Relaxed structures from a DFT study of these cases, among others:
- a bilayer of α-In2Se3-type Ga2S3 (fourfold side up) on α-In2Se3-type Ga2S3 (fourfold side down) in AbBcA BcAaB stacking; sites lettered from the bottom, anions in capitals
- a bilayer of α-In2Se3-type Ga2S3 (fourfold side up) on α-In2Se3-type Ga2S3 (fourfold side down) in AbBcA CaBbC stacking; sites lettered from the bottom, anions in capitals
- a bilayer of α-In2Se3-type Ga2S3 (fourfold side up) on α-In2Se3-type Ga2S3 (fourfold side down) midway between AbBcA BcAaB and AbBcA CaBbC stacking; sites lettered from the bottom, anions in capitals
- a bilayer of α-In2Se3-type Ga2S3 (fourfold side up) on α-In2Se3-type Ga2S3 (fourfold side down) in AbBcA AbCcA stacking; sites lettered from the bottom, anions in capitals
- a bilayer of α-In2Se3-type Ga2S3 (fourfold side up) on α-In2Se3-type Ga2S3 (fourfold side down) sliding from AbBcA BcAaB to AbBcA CaBbC stacking; sites lettered from the bottom, anions in capitals
- a bilayer of α-In2Se3-type Ga2S3 (fourfold side up) on α-In2Se3-type Ga2S3 (fourfold side down) with its upper layer shifted 1/6 of the cell's long diagonal from AbBcA AbCcA stacking; sites lettered from the bottom, anions in capitals
- a bilayer of α-In2Se3-type Ga2S3 (fourfold side up) on α-In2Se3-type Ga2S3 (fourfold side down) with its upper layer shifted 5/12 of the cell's long diagonal from AbBcA AbCcA stacking; sites lettered from the bottom, anions in capitals
- a bilayer of α-In2Se3-type Ga2S3 (fourfold side up) on α-In2Se3-type Ga2S3 (fourfold side down) with its upper layer shifted 7/12 of the cell's long diagonal from AbBcA AbCcA stacking; sites lettered from the bottom, anions in capitals

They can include metastable forms, forms that only their symmetry keeps from distorting, and reference structures, such as a clean host or a free molecule. Many lattices were held, and may come from another functional.

A free-standing sheet (4 Ga and 6 S atoms), relaxed in r2SCAN+rVV10:
10
Lattice="3.1114 -1.7964 0 3.1114 1.7964 0 0 0 30" pbc="T T F"
S 0 0 7.196
Ga 2.074 0 8.239
S 2.074 0 10.429
Ga 4.149 0 11.973
S 0 0 13.103
S 0 0 16.897
Ga 2.074 0 18.027
S 4.149 0 19.571
Ga 4.149 0 21.761
S 0 0 22.804

A free-standing sheet (4 Ga and 6 S atoms), relaxed in r2SCAN+rVV10 with the layers' lateral shift held:
10
Lattice="3.1114 -1.7964 0 3.1114 1.7964 0 0 0 30" pbc="T T F"
S 0.104 0 7.384
Ga 2.179 0 8.427
S 2.071 0 10.614
Ga 4.048 0 12.163
S 6.118 0 13.292
S 1.142 0 16.708
Ga 3.212 0 17.837
S 5.189 0 19.386
Ga 5.081 0 21.573
S 0.933 0 22.616

A free-standing sheet (4 Ga and 6 S atoms), relaxed in r2SCAN+rVV10:
10
Lattice="3.1114 -1.7964 0 3.1114 1.7964 0 0 0 30" pbc="T T F"
S 0 0 7.536
Ga 2.074 0 8.579
S 2.074 0 10.768
Ga 4.149 0 12.312
S 0 0 13.441
S 2.074 0 16.559
Ga 4.149 0 17.688
S 0 0 19.232
Ga 0 0 21.421
S 2.074 0 22.464

A free-standing sheet (4 Ga and 6 S atoms), relaxed in r2SCAN+rVV10 with the layers' lateral shift held:
10
Lattice="3.1114 -1.7964 0 3.1114 1.7964 0 0 0 30" pbc="T T F"
S 6.183 0 7.498
Ga 2.035 0 8.541
S 2.077 0 10.73
Ga 4.186 0 12.274
S 0.039 0 13.404
S 2.554 0 16.596
Ga 4.629 0 17.726
S 0.516 0 19.27
Ga 0.558 0 21.459
S 2.632 0 22.502

A free-standing sheet (4 Ga and 6 S atoms), relaxed in r2SCAN+rVV10 with the layers' lateral shift held:
10
Lattice="3.1114 -1.7964 0 3.1114 1.7964 0 0 0 30" pbc="T T F"
S 6.218 0 7.461
Ga 2.069 0 8.504
S 2.074 0 10.694
Ga 4.153 0 12.237
S 0.007 0 13.367
S 3.105 0 16.633
Ga 5.182 0 17.763
S 1.037 0 19.306
Ga 1.042 0 21.496
S 3.117 0 22.539

A free-standing sheet (4 Ga and 6 S atoms), relaxed in r2SCAN+rVV10 with the layers' lateral shift held:
10
Lattice="3.1114 -1.7964 0 3.1114 1.7964 0 0 0 30" pbc="T T F"
S 0.012 0 7.479
Ga 2.086 0 8.522
S 2.074 0 10.712
Ga 4.137 0 12.255
S 6.211 0 13.384
S 3.642 0 16.616
Ga 5.716 0 17.745
S 1.555 0 19.288
Ga 1.544 0 21.478
S 3.618 0 22.521

A free-standing sheet (4 Ga and 6 S atoms), relaxed in r2SCAN+rVV10:
10
Lattice="3.1114 -1.7964 0 3.1114 1.7964 0 0 0 30" pbc="T T F"
S 0 0 7.508
Ga 2.074 0 8.551
S 2.074 0 10.742
Ga 4.149 0 12.285
S 0 0 13.413
S 4.149 0 16.587
Ga 0 0 17.715
S 2.074 0 19.258
Ga 2.074 0 21.449
S 4.149 0 22.492

A free-standing sheet (4 Ga and 6 S atoms), relaxed in r2SCAN+rVV10 with the layers' lateral shift held:
10
Lattice="3.1114 -1.7964 0 3.1114 1.7964 0 0 0 30" pbc="T T F"
S 6.141 0 7.366
Ga 1.992 0 8.409
S 2.08 0 10.597
Ga 4.228 0 12.144
S 0.078 0 13.273
S 5.107 0 16.727
Ga 0.958 0 17.856
S 3.105 0 19.403
Ga 3.194 0 21.591
S 5.267 0 22.634

A free-standing sheet (4 Ga and 6 S atoms), relaxed in rev-vdW-DF2:
10
Lattice="3.132 -1.8082 0 3.132 1.8082 0 0 0 30" pbc="T T F"
S 0 0 7.176
Ga 2.088 0 8.236
S 2.088 0 10.447
Ga 4.176 0 11.991
S 0 0 13.138
S 0 0 16.862
Ga 2.088 0 18.009
S 4.176 0 19.553
Ga 4.176 0 21.764
S 0 0 22.824

A free-standing sheet (4 Ga and 6 S atoms), relaxed in rev-vdW-DF2 with the layers' lateral shift held:
10
Lattice="3.132 -1.8082 0 3.132 1.8082 0 0 0 30" pbc="T T F"
S 0.12 0 7.377
Ga 2.209 0 8.437
S 2.082 0 10.644
Ga 4.062 0 12.195
S 6.142 0 13.342
S 1.166 0 16.658
Ga 3.246 0 17.805
S 5.226 0 19.356
Ga 5.099 0 21.563
S 0.924 0 22.623

A free-standing sheet (4 Ga and 6 S atoms), relaxed in rev-vdW-DF2:
10
Lattice="3.132 -1.8082 0 3.132 1.8082 0 0 0 30" pbc="T T F"
S 0 0 7.528
Ga 2.088 0 8.588
S 2.088 0 10.799
Ga 4.176 0 12.342
S 0 0 13.489
S 2.088 0 16.511
Ga 4.176 0 17.658
S 0 0 19.201
Ga 0 0 21.412
S 2.088 0 22.472

A free-standing sheet (4 Ga and 6 S atoms), relaxed in rev-vdW-DF2 with the layers' lateral shift held:
10
Lattice="3.132 -1.8082 0 3.132 1.8082 0 0 0 30" pbc="T T F"
S 6.213 0 7.497
Ga 2.037 0 8.558
S 2.093 0 10.768
Ga 4.224 0 12.312
S 0.05 0 13.459
S 2.56 0 16.541
Ga 4.65 0 17.688
S 0.517 0 19.232
Ga 0.573 0 21.442
S 2.661 0 22.503

A free-standing sheet (4 Ga and 6 S atoms), relaxed in rev-vdW-DF2 with the layers' lateral shift held:
10
Lattice="3.132 -1.8082 0 3.132 1.8082 0 0 0 30" pbc="T T F"
S 6.241 0 7.445
Ga 2.064 0 8.506
S 2.09 0 10.716
Ga 4.198 0 12.26
S 0.023 0 13.406
S 3.109 0 16.594
Ga 5.198 0 17.74
S 1.042 0 19.284
Ga 1.068 0 21.494
S 3.155 0 22.555

A free-standing sheet (4 Ga and 6 S atoms), relaxed in rev-vdW-DF2 with the layers' lateral shift held:
10
Lattice="3.132 -1.8082 0 3.132 1.8082 0 0 0 30" pbc="T T F"
S 0.022 0 7.458
Ga 2.11 0 8.519
S 2.086 0 10.729
Ga 4.155 0 12.272
S 6.243 0 13.418
S 3.674 0 16.582
Ga 5.763 0 17.728
S 1.568 0 19.271
Ga 1.544 0 21.481
S 3.632 0 22.542

A free-standing sheet (4 Ga and 6 S atoms), relaxed in rev-vdW-DF2:
10
Lattice="3.132 -1.8082 0 3.132 1.8082 0 0 0 30" pbc="T T F"
S 0 0 7.485
Ga 2.088 0 8.545
S 2.088 0 10.756
Ga 4.176 0 12.299
S 0 0 13.445
S 4.176 0 16.555
Ga 0 0 17.701
S 2.088 0 19.244
Ga 2.088 0 21.455
S 4.176 0 22.515

A free-standing sheet (4 Ga and 6 S atoms), relaxed in rev-vdW-DF2 with the layers' lateral shift held:
10
Lattice="3.132 -1.8082 0 3.132 1.8082 0 0 0 30" pbc="T T F"
S 6.188 0 7.336
Ga 2.012 0 8.396
S 2.095 0 10.605
Ga 4.248 0 12.151
S 0.073 0 13.298
S 5.147 0 16.702
Ga 0.972 0 17.849
S 3.125 0 19.395
Ga 3.208 0 21.604
S 5.296 0 22.664

A free-standing sheet (4 Ga and 6 S atoms), relaxed in optB86b-vdW:
10
Lattice="3.1262 -1.8049 0 3.1262 1.8049 0 0 0 30" pbc="T T F"
S 0 0 7.176
Ga 2.084 0 8.238
S 2.084 0 10.447
Ga 4.168 0 11.99
S 0 0 13.138
S 0 0 16.862
Ga 2.084 0 18.01
S 4.168 0 19.553
Ga 4.168 0 21.762
S 0 0 22.824

A free-standing sheet (4 Ga and 6 S atoms), relaxed in optB86b-vdW with the layers' lateral shift held:
10
Lattice="3.1262 -1.8049 0 3.1262 1.8049 0 0 0 30" pbc="T T F"
S 0.117 0 7.375
Ga 2.202 0 8.437
S 2.076 0 10.642
Ga 4.059 0 12.191
S 6.135 0 13.339
S 1.159 0 16.661
Ga 3.236 0 17.809
S 5.218 0 19.358
Ga 5.092 0 21.563
S 0.925 0 22.625

A free-standing sheet (4 Ga and 6 S atoms), relaxed in optB86b-vdW:
10
Lattice="3.1262 -1.8049 0 3.1262 1.8049 0 0 0 30" pbc="T T F"
S 0 0 7.521
Ga 2.084 0 8.583
S 2.084 0 10.792
Ga 4.168 0 12.335
S 0 0 13.482
S 2.084 0 16.518
Ga 4.168 0 17.665
S 0 0 19.208
Ga 0 0 21.417
S 2.084 0 22.479

A free-standing sheet (4 Ga and 6 S atoms), relaxed in optB86b-vdW with the layers' lateral shift held:
10
Lattice="3.1262 -1.8049 0 3.1262 1.8049 0 0 0 30" pbc="T T F"
S 6.202 0 7.496
Ga 2.033 0 8.559
S 2.089 0 10.766
Ga 4.215 0 12.31
S 0.049 0 13.457
S 2.556 0 16.543
Ga 4.642 0 17.69
S 0.516 0 19.234
Ga 0.572 0 21.441
S 2.656 0 22.504

A free-standing sheet (4 Ga and 6 S atoms), relaxed in optB86b-vdW with the layers' lateral shift held:
10
Lattice="3.1262 -1.8049 0 3.1262 1.8049 0 0 0 30" pbc="T T F"
S 6.23 0 7.444
Ga 2.061 0 8.506
S 2.086 0 10.715
Ga 4.189 0 12.257
S 0.023 0 13.405
S 3.104 0 16.595
Ga 5.189 0 17.743
S 1.04 0 19.285
Ga 1.065 0 21.494
S 3.149 0 22.556

A free-standing sheet (4 Ga and 6 S atoms), relaxed in optB86b-vdW with the layers' lateral shift held:
10
Lattice="3.1262 -1.8049 0 3.1262 1.8049 0 0 0 30" pbc="T T F"
S 0.02 0 7.456
Ga 2.105 0 8.519
S 2.082 0 10.727
Ga 4.148 0 12.27
S 6.233 0 13.417
S 3.666 0 16.583
Ga 5.751 0 17.73
S 1.565 0 19.273
Ga 1.543 0 21.481
S 3.627 0 22.544

A free-standing sheet (4 Ga and 6 S atoms), relaxed in optB86b-vdW:
10
Lattice="3.1262 -1.8049 0 3.1262 1.8049 0 0 0 30" pbc="T T F"
S 0 0 7.484
Ga 2.084 0 8.546
S 2.084 0 10.755
Ga 4.168 0 12.297
S 0 0 13.444
S 4.168 0 16.556
Ga 0 0 17.703
S 2.084 0 19.245
Ga 2.084 0 21.454
S 4.168 0 22.516

A free-standing sheet (4 Ga and 6 S atoms), relaxed in optB86b-vdW with the layers' lateral shift held:
10
Lattice="3.1262 -1.8049 0 3.1262 1.8049 0 0 0 30" pbc="T T F"
S 6.175 0 7.337
Ga 2.006 0 8.4
S 2.092 0 10.606
Ga 4.241 0 12.151
S 0.074 0 13.299
S 5.136 0 16.701
Ga 0.969 0 17.849
S 3.118 0 19.394
Ga 3.204 0 21.6
S 5.287 0 22.663

A free-standing sheet (2 Ga and 3 S atoms), relaxed in optB86b-vdW:
5
Lattice="3.1262 -1.8049 0 3.1262 1.8049 0 0 0 30" pbc="T T F"
S 0 0 12.02
Ga 2.084 0 13.082
S 2.084 0 15.291
Ga 4.168 0 16.833
S 0 0 17.98

A free-standing sheet (4 Ga and 6 S atoms), relaxed in LDA:
10
Lattice="3.0781 -1.7772 0 3.0781 1.7772 0 0 0 29" pbc="T T F"
S 0 0 6.776
Ga 2.052 0 7.824
S 2.052 0 10.006
Ga 4.104 0 11.517
S 0 0 12.653
S 0 0 16.347
Ga 2.052 0 17.483
S 4.104 0 18.994
Ga 4.104 0 21.176
S 0 0 22.224

A free-standing sheet (4 Ga and 6 S atoms), relaxed in LDA with the layers' lateral shift held:
10
Lattice="3.0781 -1.7772 0 3.0781 1.7772 0 0 0 29" pbc="T T F"
S 0.067 0 6.956
Ga 2.12 0 8.005
S 2.046 0 10.186
Ga 4.043 0 11.699
S 6.089 0 12.836
S 1.094 0 16.164
Ga 3.139 0 17.301
S 5.136 0 18.814
Ga 5.063 0 20.995
S 0.959 0 22.044

A free-standing sheet (4 Ga and 6 S atoms), relaxed in LDA:
10
Lattice="3.0781 -1.7772 0 3.0781 1.7772 0 0 0 29" pbc="T T F"
S 0 0 7.165
Ga 2.052 0 8.214
S 2.052 0 10.396
Ga 4.104 0 11.908
S 0 0 13.044
S 2.052 0 15.956
Ga 4.104 0 17.092
S 0 0 18.604
Ga 0 0 20.786
S 2.052 0 21.835

A free-standing sheet (4 Ga and 6 S atoms), relaxed in LDA with the layers' lateral shift held:
10
Lattice="3.0781 -1.7772 0 3.0781 1.7772 0 0 0 29" pbc="T T F"
S 6.112 0 7.132
Ga 2.007 0 8.181
S 2.057 0 10.363
Ga 4.145 0 11.875
S 0.043 0 13.011
S 2.522 0 15.989
Ga 4.577 0 17.125
S 0.508 0 18.637
Ga 0.558 0 20.819
S 2.61 0 21.868

A free-standing sheet (4 Ga and 6 S atoms), relaxed in LDA with the layers' lateral shift held:
10
Lattice="3.0781 -1.7772 0 3.0781 1.7772 0 0 0 29" pbc="T T F"
S 6.137 0 7.072
Ga 2.033 0 8.12
S 2.054 0 10.302
Ga 4.121 0 11.814
S 0.019 0 12.95
S 3.059 0 16.05
Ga 5.114 0 17.186
S 1.024 0 18.698
Ga 1.045 0 20.88
S 3.097 0 21.928

A free-standing sheet (4 Ga and 6 S atoms), relaxed in LDA with the layers' lateral shift held:
10
Lattice="3.0781 -1.7772 0 3.0781 1.7772 0 0 0 29" pbc="T T F"
S 0.008 0 7.08
Ga 2.06 0 8.129
S 2.051 0 10.311
Ga 4.097 0 11.822
S 6.149 0 12.958
S 3.598 0 16.042
Ga 5.65 0 17.178
S 1.54 0 18.689
Ga 1.531 0 20.871
S 3.583 0 21.92

A free-standing sheet (4 Ga and 6 S atoms), relaxed in LDA:
10
Lattice="3.0781 -1.7772 0 3.0781 1.7772 0 0 0 29" pbc="T T F"
S 0 0 7.119
Ga 2.052 0 8.167
S 2.052 0 10.35
Ga 4.104 0 11.86
S 0 0 12.995
S 4.104 0 16.005
Ga 0 0 17.14
S 2.052 0 18.65
Ga 2.052 0 20.833
S 4.104 0 21.881

A free-standing sheet (4 Ga and 6 S atoms), relaxed in LDA with the layers' lateral shift held:
10
Lattice="3.0781 -1.7772 0 3.0781 1.7772 0 0 0 29" pbc="T T F"
S 6.108 0 6.933
Ga 2.003 0 7.981
S 2.058 0 10.163
Ga 4.148 0 11.675
S 0.047 0 12.811
S 5.083 0 16.189
Ga 0.982 0 17.325
S 3.072 0 18.837
Ga 3.127 0 21.019
S 5.178 0 22.067

A free-standing sheet (4 Ga and 6 S atoms), relaxed in r2SCAN+rVV10 with the layers' lateral shift held:
10
Lattice="3.1114 -1.7964 0 3.1114 1.7964 0 0 0 30" pbc="T T F"
S 3.103 1.732 7.417
Ga 2.066 -0.065 8.46
S 2.074 0.002 10.649
Ga 4.156 0.063 12.195
S 3.121 -1.732 13.324
S 3.101 0.385 16.676
Ga 5.178 0.386 17.805
S 1.038 0.447 19.351
Ga 1.046 0.514 21.54
S 3.12 0.513 22.583
